Relaxed structures: Pm-3m CuAu3(111) on R3m ZrCl2(0001)

1 cell of CuAu3(111) on 3 of ZrCl2(0001), with [1-10] along [10-10]; the film is strained by +3.8% and +3.8% in the plane and −4.0% along its normal. The learned potential PET-MAD placed the film on the substrate, for up to three pairs of terminations. DFT then relaxed up to 6 Å on each side of the interface, with the rest of the substrate held and the rest of the film rigid, and the same atoms of each slab alone.

The interface (15 Au, 24 Cl, 5 Cu and 12 Zr atoms), relaxed in r2SCAN+rVV10:
56
Lattice="0 5.8697 0 -5.0833 -2.9349 0 0 0 48" pbc="T T F"
Cl -1.694 0.977 6.585
Cl -3.389 3.912 6.585
Cl 0 3.912 6.585
Zr -3.389 0 8.302
Zr -0.001 0 8.302
Zr -1.695 2.935 8.302
Cl -1.694 0.978 10.015
Cl -3.389 3.913 10.015
Cl 0 3.913 10.015
Cl -3.389 0 13.039
Cl 0 0 13.039
Cl -1.694 2.935 13.039
Zr -1.694 -0.978 14.753
Zr -3.389 1.957 14.753
Zr 0 1.957 14.753
Cl -3.389 0 16.467
Cl 0 0 16.467
Cl -1.694 2.935 16.467
Cl -1.694 -0.978 19.513
Cl -3.389 1.957 19.513
Cl 0 1.957 19.513
Zr -3.389 -1.957 21.227
Zr -1.694 0.978 21.227
Zr 0 3.913 21.227
Cl -1.694 -0.978 22.941
Cl -3.389 1.957 22.941
Cl 0 1.957 22.941
Cl -1.698 0.965 25.984
Cl -3.392 3.899 25.984
Cl -0.003 3.9 25.986
Zr -3.393 -0.013 27.699
Zr -1.697 2.92 27.7
Zr -0.004 5.856 27.7
Cl -1.699 0.965 29.408
Cl -3.391 3.9 29.395
Cl -0.003 3.897 29.425
Au -5.041 -2.172 32.515
Au -2.575 -0.743 32.516
Au -2.577 2.278 32.517
Cu -5.07 0.769 32.655
Au -3.38 0.759 34.744
Au -0.86 2.214 34.742
Cu -3.398 3.693 34.738
Au -0.86 5.167 34.737
Au -4.242 -0.706 36.936
Cu -1.7 0.761 36.936
Au -4.242 2.229 36.936
Au -1.7 3.696 36.936
Au -2.538 -0.693 39.132
Au -0.02 0.761 39.135
Au -2.538 2.215 39.135
Cu -0.015 3.698 39.158
Cu -3.392 3.699 41.211
Au -3.44 0.758 41.384
Au -0.83 2.266 41.384
Au -0.832 5.122 41.388

The strained slab of Pm-3m CuAu3(111) alone (15 Au and 5 Cu atoms), relaxed in r2SCAN+rVV10:
20
Lattice="0 5.8697 0 -5.0833 -2.9349 0 0 0 22.4" pbc="T T F"
Au -5.032 -2.181 6.773
Au -2.575 -0.756 6.776
Au -2.571 2.271 6.772
Cu 0 3.695 6.94
Au -3.38 0.752 9.002
Au -0.863 2.202 9.004
Cu -3.398 3.68 8.995
Au -0.863 5.166 9.002
Au -4.242 -0.715 11.198
Cu -1.701 0.753 11.198
Au -4.242 2.22 11.198
Au -1.701 3.688 11.198
Au -2.539 -0.701 13.393
Au -0.02 0.752 13.396
Au -2.538 2.206 13.396
Cu -0.015 3.69 13.419
Cu -3.393 3.69 15.473
Au -3.44 0.75 15.646
Au -0.83 2.258 15.646
Au -0.832 5.114 15.65
